Relaxed structures from a DFT study of the reaction Si-O + HCl → Si-Cl + H-O of one molecule with one Si-O bond in phosphosilicate glass with one P to eight Si (modelled as Si32P4O74)

They can include metastable forms, forms that only their symmetry keeps from distorting, and reference structures, such as a clean host or a free molecule. Many lattices were held, and may come from another functional. Learned potentials proposed many of the starting structures, and made any amorphous part.

A cell of the film after the reaction (1 Cl, 1 H, 74 O, 4 P and 32 Si atoms), relaxed in r2SCAN+rVV10:
112
Lattice="12.0731 -0.0934 -0.0073 -0.094 11.4388 0.0469 -0.0072 0.0464 11.8446" pbc="T T T"
O 3.064 1.001 0.043
O 3.419 7.346 0.035
O 5.581 1.585 0.149
O 0.438 0.593 0.196
Si 4.066 5.892 0.237
Si 7.135 1.348 0.414
O 1.388 3.016 0.422
O 7.582 4.785 0.494
O 9.963 11.076 0.548
O 7.348 11.175 0.534
Si 8.632 10.181 0.581
Si 1.677 1.447 0.701
O 4.063 9.812 0.697
Si 1.45 4.572 0.766
P 6.959 6.064 0.793
O 9.936 2.714 0.91
O 2.99 4.999 1.044
O 5.429 6.005 1.143
O 7.536 2.099 1.803
O 8.601 9.309 1.942
O 7.622 6.794 2.025
O 0.553 4.806 2.117
O 6.046 8.8 2.088
Si 4.651 9.575 2.16
O 1.716 1.122 2.277
Si 9.023 2.564 2.254
O 0.583 7.367 2.352
Si 7.497 8.333 2.588
O 4.859 11.009 2.918
P 0.358 6.086 3.002
O 9.151 3.933 3.123
O 3.631 8.674 3.057
O 9.499 1.383 3.243
Si 1.089 0.295 3.494
O 11.483 11.347 3.532
O 10.994 5.8 3.587
O 1.678 10.292 3.7
Si 10.211 0.348 4.234
Si 10.146 4.555 4.227
O 1.328 5.773 4.199
O 7.687 8.427 4.18
Si 2.771 9.297 4.283
Si 5.028 11.13 4.525
O 1.497 1.247 4.731
O 9.135 10.565 4.652
O 11.217 3.456 4.776
O 4.781 1.223 4.934
O 6.509 10.703 4.967
Si 7.825 9.747 5.126
O 3.794 6.163 5.209
O 2.097 8.146 5.188
O 3.864 10.169 5.18
Si 2.216 6.529 5.316
O 9.316 5.092 5.512
O 10.603 1.061 5.644
O 5.462 8.153 5.973
Si 11.152 2.507 6.105
H 4.88 8.928 6.059
O 5.06 3.306 6.184
Si 1.639 1.393 6.302
Si 4.84 6.727 6.344
P 4.652 1.817 6.383
O 6.049 5.68 6.509
O 3.122 1.924 6.674
O 7.953 9.286 6.661
O 0.53 2.434 6.818
O 1.685 6.002 6.756
O 7.591 3.606 6.868
Si 9.028 4.338 6.925
O 1.325 11.319 6.959
Si 6.115 4.18 7.095
O 10.155 3.2 7.163
O 5.409 1.105 7.403
O 3.965 6.843 7.725
O 3.331 10.455 8.042
Si 2.623 5.993 8.087
O 9.05 5.357 8.168
Si 7.431 9.557 8.158
O 5.865 9.926 8.232
P 1.867 10.894 8.363
O 3.084 4.504 8.528
O 5.692 4.144 8.646
O 1.103 9.569 8.702
Cl 8.479 11.154 8.837
O 7.654 8.221 9.054
Si 4.583 10.317 9.103
O 1.846 0.504 9.331
O 11.419 5.578 9.282
O 1.83 6.659 9.309
Si 4.326 4.128 9.517
Si 9.84 5.365 9.58
O 4.795 0.151 10.017
O 4.197 9.054 10.048
O 4.052 2.689 10.13
Si 0.475 6.421 10.155
Si 0.546 9.365 10.261
O 9.682 3.978 10.363
O 9.291 6.637 10.418
O 11.439 10.347 10.399
O 10.573 1.495 10.524
Si 8.176 7.789 10.517
O 11.994 7.808 10.473
O 4.441 5.258 10.672
Si 4.346 1.358 10.984
O 8.042 2.022 11.071
Si 9.553 2.6 11.166
O 8.668 9.136 11.234
O 1.839 9.47 11.23
Si 11.162 0.183 11.274
O 0.807 5.524 11.448
Si 3.354 8.933 11.417
O 6.967 7.167 11.456

A cell of the film with the gas or its products, at a minimum along the reaction's path (1 Cl, 1 H, 74 O, 4 P and 32 Si atoms), relaxed in r2SCAN+rVV10:
112
Lattice="11.4814 -0.0971 -0.2241 -0.0976 11.6864 0.1578 -0.2229 0.1594 11.5289" pbc="T T T"
O 10.341 3.319 -0.083
Si 5.198 1.026 0.003
O 8.968 8.272 0.019
Si 11.292 2.132 0.409
O 7.773 3.533 0.368
Si 9.188 4.301 0.494
Si 3.547 8.328 0.474
O 10.468 0.719 0.574
O 8.403 10.822 0.772
O 0.234 9.236 0.973
P 5.963 7.21 1.147
O 2.148 0.256 1.225
O 1.485 4.856 1.159
O 6.535 8.554 1.195
O 4.403 7.217 1.34
O 3.229 9.589 1.399
P 9.448 -0.024 1.539
O 5.402 1.016 1.613
O 9.532 4.766 1.986
O 0.446 2.692 2.078
P 1.444 3.909 2.258
O 6.541 6.287 2.253
Si 2.558 10.728 2.317
O 8.748 0.871 2.442
O 10.233 10.583 2.407
O 2.79 3.154 2.545
Si -0.069 9.565 2.513
O 5.248 4.117 2.804
O 10.972 8.134 3.04
Si 5.039 0.55 3.124
O 1.289 10.172 3.148
O 3.669 11.245 3.341
Si 6.267 5.195 3.442
Si 4.059 3.309 3.555
O 1.006 4.544 3.631
Si 9.254 4.776 3.573
O 7.683 4.556 3.84
O 4.613 1.865 3.97
O 6.123 11.447 4.027
O 9.712 6.187 4.201
O 10.146 3.622 4.266
Si 10.714 7.413 4.458
O 3.578 4.171 4.825
O 5.59 5.827 4.775
O 0.887 2.303 4.949
Si 0.237 3.777 4.862
O 3.175 6.813 5.108
O 7.906 9.872 5.178
O 0.608 7.017 5.343
Si 7.038 11.22 5.31
O 7.955 0.871 5.477
Si 4.137 5.563 5.461
O 10.059 8.464 5.472
O 2.006 9.125 5.824
O 10.489 0.952 5.98
Si 2.003 7.515 5.981
Si 0.585 1.37 6.243
Si 8.742 8.962 6.23
O 1.332 11.716 6.166
O 0.428 4.485 6.306
O 3.803 10.941 6.52
Si 9.039 1.367 6.551
Si 2.237 10.486 6.635
O 6.18 11.013 6.718
O 8.867 2.936 6.829
O 7.882 7.703 6.769
O 4.993 8.725 6.961
O 4.097 5.319 7.062
H 5.768 1.253 7.181
P 4.972 10.159 7.219
Cl 5.287 2.429 7.383
O 2.184 7.042 7.536
O 9.232 9.847 7.474
O 0.936 2.267 7.576
O 8.468 5.312 7.747
Si 0.61 3.864 7.816
O 8.865 0.618 7.99
Si 9.054 3.864 8.142
Si 7.898 6.781 8.092
Si 2.998 5.779 8.185
O 1.993 10.213 8.189
O 10.68 3.94 8.411
O 1.874 4.627 8.502
O 11.175 11.317 8.535
Si 9.586 10.971 8.559
O 4.874 10.568 8.722
O 6.428 6.686 8.763
O 8.932 7.469 9.138
O 8.169 3.249 9.372
Si 0.991 10.657 9.351
O 3.91 6.123 9.496
Si 5.491 5.966 9.86
O 5.849 4.403 9.959
O 0.49 9.287 10.002
O 9.227 10.494 10.039
O 6.767 9.766 10.293
Si 5.196 10.113 10.261
O 1.819 11.603 10.348
Si 6.932 3.306 10.439
O 6.143 1.923 10.702
Si 9.339 7.199 10.674
O 4.193 8.912 10.692
O 10.929 7.1 10.891
O 0.808 2.117 11.136
O 8.766 5.76 11.087
Si 8.167 9.874 11.09
O 3.505 1.803 11.168
O 4.869 11.338 11.222
Si 2.056 1.087 11.287
O 5.906 6.601 11.325
Si 0.488 8.391 11.327
O 1.953 7.784 11.581

A cell of the film with the gas or its products, at a minimum along the reaction's path (1 Cl, 1 H, 74 O, 4 P and 32 Si atoms), relaxed in r2SCAN+rVV10:
112
Lattice="11.4814 -0.0971 -0.2241 -0.0976 11.6864 0.1578 -0.2229 0.1594 11.5289" pbc="T T T"
O 10.395 3.605 0.052
Si 4.957 1.006 0.318
Si 3.493 8.206 0.284
Si 11.161 2.264 0.476
Si 9.208 4.601 0.521
O 7.818 3.769 0.618
O 10.098 1.061 0.759
O 8.275 10.899 0.824
O 1.705 4.798 1.036
P 5.917 7.017 1.024
O 1.998 0.009 1.146
O 4.35 7.084 1.116
O 0.227 8.288 1.253
O 6.603 8.279 1.27
O 3.074 9.364 1.309
O 10.519 10.462 1.602
P 9.392 11.539 1.724
O 5.1 0.925 1.911
O 9.527 5.308 1.932
O 6.293 5.898 2.033
O 0.537 2.73 2.051
P 1.609 3.891 2.165
Si 11.316 9.189 2.22
Si 2.423 10.488 2.256
O 2.909 3.073 2.479
O 9.039 0.213 2.897
O 5.419 3.664 3.031
O 1.185 9.881 3.084
O 10.482 8.425 3.334
Si 4.749 0.338 3.362
Si 6.266 4.99 3.39
O 3.46 10.959 3.383
O 1.214 4.571 3.526
Si 9.312 4.975 3.497
Si 4.04 3.092 3.656
O 7.77 4.601 3.777
O 10.287 3.743 3.854
O 4.256 1.61 4.242
O 5.906 11.3 4.189
O 9.698 6.227 4.421
Si 0.31 3.794 4.657
O 5.548 5.724 4.656
Si 10.6 7.533 4.673
O 0.855 2.276 4.805
O 3.532 4.09 4.803
O 3.166 6.769 5.06
O 7.975 9.968 5.152
O 0.614 7.188 5.267
O 7.855 0.93 5.394
Si 4.107 5.494 5.384
Si 6.985 11.22 5.354
O 10.505 0.689 5.699
O 10.021 8.406 5.891
O 2.162 9.13 5.863
Si 2.038 7.524 5.953
Si 0.553 1.307 6.075
O 9.373 3.005 6.127
O 0.456 4.512 6.104
Si 9.147 1.398 6.211
O 1.401 11.706 6.174
Si 8.626 9.073 6.33
O 7.566 7.905 6.695
Si 2.253 10.467 6.731
O 3.798 11.012 6.694
O 6.224 10.969 6.806
O 4.071 5.238 6.98
O 8.672 5.599 7.174
Si 9.056 4.048 7.336
O 0.742 2.255 7.406
O 4.908 8.823 7.388
P 4.976 10.281 7.427
O 2.183 6.973 7.489
Cl 7.087 3.346 7.571
Si 0.517 3.868 7.617
O 8.959 10.027 7.583
O 9.007 0.942 7.79
Si 7.773 6.792 7.838
O 10.523 4.033 8.106
Si 2.969 5.674 8.107
O 1.828 10.095 8.245
O 1.791 4.551 8.37
O 6.414 6.289 8.537
Si 9.499 11.215 8.511
O 11.109 11.306 8.503
O 8.689 7.524 8.942
O 4.898 10.884 8.872
H 8.075 1.998 9.328
O 3.916 5.898 9.422
Si 0.931 10.746 9.412
Si 5.507 5.758 9.766
O 1.94 0.159 9.993
O 9.009 10.983 10.015
O 8.173 2.62 10.062
O 5.904 4.241 10.123
O 10.899 7.185 10.308
Si 9.292 7.333 10.408
O 6.683 9.862 10.409
Si 5.127 10.241 10.359
O 0.452 9.679 10.508
O 4.176 8.962 10.611
Si 6.894 3.2 10.872
O 8.74 5.936 10.98
Si 8.139 10.078 11.036
O 5.92 6.61 11.113
O 0.585 2.017 11.184
O 1.97 7.657 11.191
Si 1.898 1.068 11.322
O 5.977 1.974 11.297
Si 0.475 8.246 11.254
O 8.886 8.657 11.27
O 3.32 1.841 11.407
O 4.705 11.353 11.425

A cell of the film after the reaction (1 Cl, 1 H, 74 O, 4 P and 32 Si atoms), relaxed in r2SCAN+rVV10:
112
Lattice="11.4814 -0.0971 -0.2241 -0.0976 11.6864 0.1578 -0.2229 0.1594 11.5289" pbc="T T T"
Si 1.823 0.534 -0.019
O 3.129 1.463 -0.021
O 2.138 7.804 0.122
O 10.371 3.419 0.18
O 5.436 2.493 0.294
O 7.789 3.504 0.431
Si 4.632 1.133 0.493
Si 9.122 4.406 0.503
Si 11.081 2.042 0.561
O 1.826 4.525 0.642
Si 3.557 8.411 0.578
O 8.477 10.667 0.843
O 0.019 9.21 0.88
P 5.992 7.027 1.031
O 9.979 1.001 1.122
O 4.43 7.161 1.199
O 6.727 8.239 1.366
O 1.66 11.54 1.612
O 3.351 9.514 1.731
O 0.744 2.529 1.889
P 1.731 3.768 1.872
O 9.424 5.098 1.927
O 6.397 5.775 1.874
O 4.735 0.743 2.044
P 9.131 11.497 1.976
Si 11.221 9.284 2.232
O 3.053 3.112 2.377
O 10.29 10.591 2.502
Si 2.359 10.45 2.593
O 8.297 0.267 2.831
O 10.578 7.976 2.894
O 5.516 3.633 3.068
O 1.2 4.562 3.126
O 1.139 9.61 3.224
Si 6.357 4.982 3.304
Si 9.346 4.847 3.514
Si 4.548 0.39 3.594
Si 4.078 3.197 3.643
O 7.803 4.539 3.834
O 3.173 11.088 3.824
O 10.372 3.646 3.878
O 4.185 1.769 4.372
Si 0.485 3.789 4.382
O 5.626 5.917 4.407
O 9.8 6.096 4.419
Si 10.656 7.454 4.43
O 5.744 11.385 4.376
O 0.988 2.26 4.581
O 3.563 4.33 4.656
O 3.235 6.977 4.867
Si 4.215 5.732 5.174
O 0.663 7.267 5.17
O 7.89 10.048 5.192
O 7.86 1.029 5.409
O 10.018 8.548 5.412
Si 6.948 11.331 5.417
O 10.542 0.877 5.619
O 0.918 4.589 5.711
Si 2.091 7.647 5.808
O 2.201 9.246 5.789
O 1.517 0.09 5.936
Si 0.623 1.406 5.918
Si 8.727 9.099 6.19
Si 9.161 1.441 6.251
O 9.252 3.049 6.345
Si 2.336 10.586 6.638
O 7.813 7.874 6.701
O 3.882 11.119 6.655
O 4.375 5.56 6.77
O 6.293 11.109 6.94
O 8.527 5.409 7.122
O 0.878 2.418 7.187
Si 0.939 4.053 7.249
O 2.296 7.068 7.326
O 4.989 8.924 7.354
Si 9.497 4.188 7.453
O 9.249 9.923 7.469
P 5.019 10.381 7.463
O 11.051 4.574 7.639
O 9.015 0.802 7.744
Si 7.98 6.758 7.84
Si 3.236 5.86 7.896
O 2.235 4.576 8.046
O 1.973 10.251 8.166
Si 9.584 11.127 8.471
O 11.189 11.342 8.534
O 6.594 6.486 8.593
O 9.123 7.222 8.895
O 4.827 10.934 8.911
Cl 9.032 3.361 9.218
H 7.411 1.786 9.33
O 4.055 6.111 9.271
Si 0.914 10.529 9.321
Si 5.607 5.894 9.71
O 5.938 4.338 9.948
O 0.33 9.128 9.857
O 9.044 10.819 9.945
O 6.828 1.787 10.097
Si 5.115 10.438 10.442
Si 9.349 7.142 10.491
O 6.639 9.94 10.462
O 1.678 11.242 10.547
Si 6.437 3.134 10.913
O 10.911 7.004 10.899
O 4.125 9.22 10.855
O 8.664 5.787 11.012
Si 8.146 9.976 10.993
O 5.92 6.714 11.086
O 8.737 8.486 11.146
O 0.237 1.525 11.182
Si 0.406 8.367 11.278
O 4.856 11.69 11.39

A cell of the film with the gas or its products, at a minimum along the reaction's path (1 Cl, 1 H, 74 O, 4 P and 32 Si atoms), relaxed in r2SCAN+rVV10:
112
Lattice="11.4814 -0.0971 -0.2241 -0.0976 11.6864 0.1578 -0.2229 0.1594 11.5289" pbc="T T T"
Si 5.258 1.105 0.004
O 10.393 3.356 -0.031
O 8.86 8.314 0.047
O 7.827 3.71 0.344
Si 3.457 8.299 0.274
O 10.461 0.728 0.428
Si 11.322 2.126 0.374
Si 9.283 4.396 0.509
O 8.316 10.902 0.83
O 2.274 0.227 0.902
O 4.299 7.126 1.056
P 5.859 7.173 1.086
O 1.681 4.601 1.219
O 6.401 8.526 1.184
O 0.008 8.765 1.285
O 3.169 9.501 1.292
P 9.46 0.065 1.482
O 5.5 1.085 1.604
O 9.572 4.816 2.025
O 0.48 2.515 2.094
Si 2.589 10.759 2.104
P 1.531 3.665 2.318
O 6.305 6.288 2.284
O 10.234 10.67 2.326
O 8.855 1.045 2.37
Si -0.104 9.61 2.645
O 2.819 2.875 2.723
O 5.215 4.042 2.907
Cl 2.058 7.267 2.86
O 1.288 10.357 2.963
Si 5.125 0.49 3.064
O 3.712 11.253 3.13
H 1.496 6.168 3.218
Si 6.177 5.2 3.5
Si 9.233 4.899 3.594
O 10.906 8.573 3.603
Si 4.112 3.153 3.688
O 1.044 4.366 3.654
O 7.656 4.677 3.833
O 6.193 11.301 3.901
O 4.757 1.73 4.052
O 9.655 6.35 4.146
O 10.11 3.771 4.352
Si 10.65 7.473 4.728
Si 0.196 3.697 4.901
O 5.51 5.733 4.891
O 0.67 2.156 4.971
O 3.603 3.979 4.975
O 8.02 9.867 5.187
Si 6.964 11.089 5.286
O 3.1 6.621 5.363
O 0.513 6.879 5.495
O 7.698 0.797 5.618
Si 4.094 5.393 5.639
O 10.252 0.871 6.01
O 9.988 8.235 5.971
O 1.872 8.97 5.973
Si 1.909 7.361 6.166
Si 0.36 1.237 6.279
O 0.537 4.385 6.321
O 1.081 11.551 6.264
Si 8.621 8.953 6.391
O 5.973 10.659 6.513
Si 8.83 1.339 6.618
O 3.566 10.89 6.626
O 8.691 2.931 6.81
O 7.569 7.788 6.806
Si 2.024 10.351 6.768
O 4.028 5.128 7.238
O 4.581 8.634 7.24
P 4.757 10.083 7.263
O 0.746 2.148 7.591
O 8.999 9.903 7.624
O 8.395 5.372 7.652
O 2.057 6.87 7.716
Si 0.549 3.759 7.835
O 8.739 0.683 8.11
Si 8.966 3.918 8.069
Si 7.659 6.763 8.052
O 10.586 3.95 8.324
Si 2.902 5.617 8.334
O 1.728 10.054 8.326
O 1.804 4.43 8.62
O 11.056 11.358 8.574
O 6.2 6.5 8.675
O 4.89 10.702 8.693
Si 9.468 11.031 8.659
O 8.558 7.507 9.158
O 8.142 3.359 9.357
Si 0.969 10.938 9.437
O 2.068 0.431 9.739
O 3.784 5.996 9.657
Si 5.385 5.86 9.903
O 5.749 4.298 10.021
O 9.192 10.541 10.148
Si 5.135 10.213 10.233
O 10.847 7.618 10.329
O 6.701 9.882 10.342
Si 6.965 3.343 10.477
Si 9.276 7.359 10.578
O 4.144 8.976 10.56
O 6.299 1.897 10.75
O 0.643 10.062 10.727
Si 2.178 1.296 11.1
O 0.856 2.245 11.102
O 9.078 5.87 11.122
O 3.63 2.027 11.163
Si 8.084 9.938 11.16
O 4.752 11.425 11.206
O 5.977 6.549 11.293
O 1.837 7.843 11.312
Si 0.415 8.607 11.367

A cell of the film with the gas or its products, at a minimum along the reaction's path (1 Cl, 1 H, 74 O, 4 P and 32 Si atoms), relaxed in r2SCAN+rVV10:
112
Lattice="11.4814 -0.0971 -0.2241 -0.0976 11.6864 0.1578 -0.2229 0.1594 11.5289" pbc="T T T"
Si 5.258 1.101 0.029
O 10.384 3.34 -0.031
O 8.855 8.292 0.055
Si 3.461 8.312 0.327
O 10.471 0.706 0.417
Si 11.316 2.111 0.361
O 7.816 3.703 0.363
Si 9.276 4.38 0.519
O 8.334 10.88 0.841
O 2.235 0.227 0.927
O 4.307 7.134 1.104
P 5.869 7.187 1.098
O 6.403 8.543 1.188
O 1.61 4.63 1.268
O -0.013 8.81 1.282
O 3.199 9.54 1.31
P 9.467 0.063 1.484
O 5.507 1.092 1.628
H 1.756 5.992 1.895
O 9.582 4.79 2.033
O 0.478 2.503 2.082
Si 2.583 10.768 2.134
O 8.853 1.065 2.341
O 6.348 6.301 2.281
P 1.491 3.657 2.368
O 10.246 10.696 2.363
O 2.818 2.91 2.697
Si -0.107 9.617 2.663
Cl 1.902 7.03 2.758
O 5.207 4.075 2.887
O 1.297 10.332 2.999
Si 5.114 0.516 3.091
O 3.689 11.298 3.16
Si 6.185 5.214 3.494
Si 9.231 4.878 3.601
O 10.9 8.563 3.602
Si 4.105 3.192 3.677
O 1.011 4.325 3.685
O 7.652 4.664 3.833
O 6.169 11.321 3.942
O 4.748 1.774 4.059
O 9.666 6.324 4.152
O 10.082 3.737 4.367
Si 10.657 7.455 4.724
Si 0.167 3.682 4.932
O 3.582 4.032 4.947
O 5.516 5.756 4.878
O 0.662 2.149 5.007
O 8.008 9.872 5.199
O 3.123 6.696 5.339
Si 6.958 11.098 5.315
O 0.518 6.89 5.519
O 7.704 0.804 5.636
Si 4.087 5.442 5.612
O 10.255 0.862 6.046
O 9.976 8.223 5.956
O 1.875 8.995 5.961
Si 1.915 7.386 6.159
Si 0.36 1.238 6.319
O 0.494 4.387 6.344
O 1.092 11.564 6.291
Si 8.623 8.95 6.391
Si 8.831 1.335 6.647
O 5.988 10.674 6.561
O 3.58 10.899 6.642
O 8.702 2.927 6.84
O 7.568 7.791 6.819
Si 2.037 10.36 6.776
O 4.02 5.158 7.211
O 4.591 8.642 7.261
P 4.764 10.091 7.293
O 0.745 2.159 7.625
O 9.021 9.898 7.62
O 8.393 5.368 7.663
O 2.068 6.894 7.708
Si 0.541 3.771 7.86
O 8.735 0.669 8.135
Si 8.966 3.919 8.095
Si 7.668 6.765 8.061
Si 2.906 5.637 8.321
O 1.741 10.052 8.332
O 10.584 3.957 8.365
O 1.805 4.454 8.619
O 11.063 11.36 8.586
O 6.21 6.508 8.69
O 4.875 10.703 8.728
Si 9.475 11.019 8.668
O 8.585 7.5 9.161
O 8.133 3.361 9.377
Si 0.977 10.932 9.441
O 3.786 6.003 9.649
O 2.075 0.421 9.758
Si 5.385 5.87 9.91
O 5.743 4.307 10.037
O 9.201 10.513 10.153
O 6.705 9.879 10.35
Si 5.134 10.205 10.263
O 10.86 7.589 10.368
Si 6.953 3.346 10.492
Si 9.283 7.342 10.591
O 4.147 8.969 10.598
O 0.646 10.049 10.719
O 6.286 1.9 10.76
Si 2.173 1.285 11.12
O 0.862 2.253 11.101
O 9.068 5.853 11.129
O 3.623 2.015 11.196
Si 8.089 9.92 11.167
O 4.762 11.42 11.238
O 5.966 6.565 11.3
O 1.843 7.851 11.354
Si 0.415 8.61 11.387

A cell of the film after the reaction (1 Cl, 1 H, 74 O, 4 P and 32 Si atoms), relaxed in r2SCAN+rVV10:
112
Lattice="11.4814 -0.0971 -0.2241 -0.0976 11.6864 0.1578 -0.2229 0.1594 11.5289" pbc="T T T"
Si 5.212 1.039 -0.015
O 8.974 8.333 0.056
Si 11.234 2.242 0.298
O 7.852 3.482 0.321
Si 3.459 8.217 0.273
O 10.133 1.027 0.397
Si 9.201 4.371 0.442
O 8.288 10.891 0.836
O 2.083 0.167 1.02
O 1.731 4.627 1.133
O 4.251 7.137 1.216
P 5.818 7.121 1.195
O 6.42 8.451 1.217
O 3.051 9.474 1.165
P 9.572 -0.054 1.412
O 0.308 8.363 1.395
O 10.617 10.575 1.501
O 5.55 1.058 1.568
O 0.373 2.631 2.014
O 9.491 4.76 1.96
Si 2.539 10.659 2.119
P 1.496 3.722 2.244
O 6.258 6.251 2.394
Si -0.054 9.487 2.487
O 2.727 2.817 2.635
O 9.21 0.477 2.715
O 5.095 3.991 2.863
Si 5.121 0.443 3.008
O 1.319 10.137 3.043
O 3.731 11.195 3.024
O 10.508 8.792 3.412
Si 9.095 4.945 3.509
Si 6.095 5.08 3.52
Si 4 3.068 3.619
O 1.062 4.427 3.564
O 7.567 4.494 3.773
O 9.225 6.506 3.903
O 6.193 11.286 3.872
O 4.682 1.663 3.988
O 10.092 3.998 4.349
Si 10.399 7.513 4.394
Cl 4.447 8.593 4.522
O 0.232 6.712 4.606
Si 0.186 3.886 4.834
O 0.582 2.313 4.945
O 3.466 3.834 4.937
O 5.442 5.526 4.939
H 1.155 6.834 4.865
O 8.005 9.843 5.217
Si 6.962 11.065 5.249
O 2.982 6.481 5.336
O 7.678 0.781 5.575
Si 3.978 5.221 5.607
O 9.976 8.126 5.827
O 10.253 0.943 6.046
O 1.976 9.056 5.953
Si 3.163 7.918 6.222
O 1.061 11.691 6.248
Si 0.342 1.395 6.258
O 0.551 4.571 6.251
Si 8.681 8.913 6.367
O 5.93 10.662 6.505
Si 8.791 1.347 6.585
O 8.618 2.936 6.78
Si 1.938 10.453 6.758
O 3.506 11.05 6.751
O 7.575 7.822 6.86
O 4.016 5.008 7.214
O 4.364 8.752 7.241
P 4.701 10.23 7.275
O 0.766 2.326 7.549
O 2.593 7.153 7.64
O 9.183 9.856 7.567
O 8.257 5.357 7.714
Si 0.525 3.947 7.759
O 8.658 0.623 8.042
Si 8.915 3.916 8.039
Si 7.654 6.805 8.113
O 10.533 4.051 8.223
Si 2.978 5.725 8.288
O 1.606 10.062 8.283
O 1.701 4.73 8.558
Si 9.458 11.033 8.626
O 4.94 10.625 8.734
O 11.029 11.434 8.67
O 6.202 6.66 8.806
O 8.654 7.538 9.145
O 8.174 3.245 9.327
Si 0.862 10.81 9.498
O 3.827 5.918 9.673
O 2.012 0.204 9.908
O 5.865 4.311 9.955
Si 5.411 5.849 9.961
O 9.127 10.568 10.109
Si 5.159 10.118 10.291
Si 6.972 3.243 10.419
O 6.715 9.779 10.376
O 10.854 7.246 10.488
O 6.181 1.849 10.637
Si 9.251 7.289 10.61
O 4.192 8.862 10.575
O 0.449 9.766 10.643
O 0.774 2.161 11.079
O 8.726 5.858 11.104
Si 2.068 1.181 11.193
O 3.533 1.889 11.224
O 1.925 7.672 11.209
Si 8.107 9.921 11.167
O 4.751 11.337 11.233
O 10.223 3.709 11.342
O 5.877 6.438 11.427
Si 0.46 8.318 11.368

A cell of the film with the gas or its products, at a minimum along the reaction's path (1 Cl, 1 H, 74 O, 4 P and 32 Si atoms), relaxed in r2SCAN+rVV10:
112
Lattice="12.1253 0.0608 -0.2685 0.059 11.2453 0.1404 -0.2671 0.1407 11.6367" pbc="T T T"
O 11.207 3.524 0.068
O 2.42 4.085 0.065
Si 11.016 7.267 0.071
O 3.068 10.487 0.164
Si 9.075 9.667 0.279
Si 6.425 7.99 0.37
O 5.025 8.793 0.39
O 7.082 2.14 0.526
O 7.637 9.023 0.64
O 5.415 0.122 0.697
Si 3.451 3.141 0.853
Si 4.412 10.158 0.982
O 0.895 0.126 1.328
O 6.324 6.821 1.466
O 9.699 10.307 1.606
O 2.669 2.007 1.678
O 11.05 7.041 1.675
O 4.269 4.053 1.9
Si 7.583 2.348 2.065
O 8.489 3.68 2.295
Si 1.51 1.164 2.412
O 4.129 9.951 2.546
O 8.477 1.119 2.567
O 1.679 6.463 2.552
O 0.319 2.08 2.985
O 6.229 2.595 2.952
Si 5.954 6.757 3.04
Si 9.156 10.895 3.014
P 10.558 7.01 3.143
Si 5.2 3.824 3.188
O 9.517 5.868 3.205
O 4.544 7.491 3.421
O 5.976 5.212 3.469
O 2.218 0.421 3.641
Si 9.219 4.304 3.588
O 7.918 10.039 3.568
O 10.089 8.266 3.689
P 1.166 5.923 3.79
O 7.126 7.521 3.835
O 10.65 3.64 3.883
O 1.077 4.379 3.901
O 11.823 6.456 3.935
Si 4.304 9.046 3.871
O 10.392 10.964 4.039
Si 0.054 3.119 4.171
O 4.282 3.536 4.489
Si 7.177 8.994 4.51
O 5.633 9.486 4.696
O 2.998 9.331 4.784
O 8.311 4.186 4.911
O 2.014 6.374 5.048
Si 2.198 10.72 5.077
O 0.655 10.414 5.402
Si 11.198 10.678 5.4
Cl 7.376 1.208 5.488
O 0.421 2.484 5.605
O 7.897 8.81 5.934
O 2.857 0.262 6.15
Si 4.508 3.862 6.053
O 10.86 0.749 6.163
O 6.02 4.34 6.323
Si 7.62 4.596 6.317
O 10.747 9.413 6.298
O 3.56 5.129 6.514
P 2.134 5.767 6.52
O 7.977 6.157 6.527
H 7.497 0.629 6.646
Si 11.704 2.035 6.624
O 4.045 2.569 6.872
O 1.021 4.912 6.898
Si 7.97 7.668 7.072
Si 3.742 1.028 7.241
O 10.686 3.15 7.186
O 2.301 7.068 7.365
O 5.131 0.26 7.496
O 8.183 3.726 7.566
Si 10.439 9.113 7.849
O 9.288 7.984 7.949
O 6.662 7.839 7.972
O 0.536 1.498 8.088
Si 9.515 3.19 8.29
O 7.591 11.254 8.441
O 11.709 8.526 8.643
O 10.061 10.488 8.606
O 2.995 1.011 8.678
Si 2.772 7.243 8.938
O 4.312 7.595 8.891
O 9.335 1.755 9.017
Si 6.052 11.236 8.962
Si 8.918 0.203 9.135
Si 1.684 1.81 9.163
O 1.964 3.389 9.22
Si 5.756 8.178 9.226
O 9.899 4.275 9.441
O 5.7 9.772 9.528
O 2.49 5.868 9.699
O 2.008 8.437 9.685
O 5.835 1.137 9.95
Si 1.663 4.603 10.223
O 0.068 4.965 10.213
Si 0.506 8.691 10.207
O 6.344 7.46 10.55
O 1.275 1.333 10.643
P 10.832 4.64 10.631
O 0.387 10.171 10.824
O 8.688 10.97 10.792
O 10.214 6.026 11.042
O 9.752 8.614 11.342
O 0.089 7.657 11.391
Si 5.515 1.58 11.474
O 4.241 2.587 11.464
Si 1.305 11.212 11.643
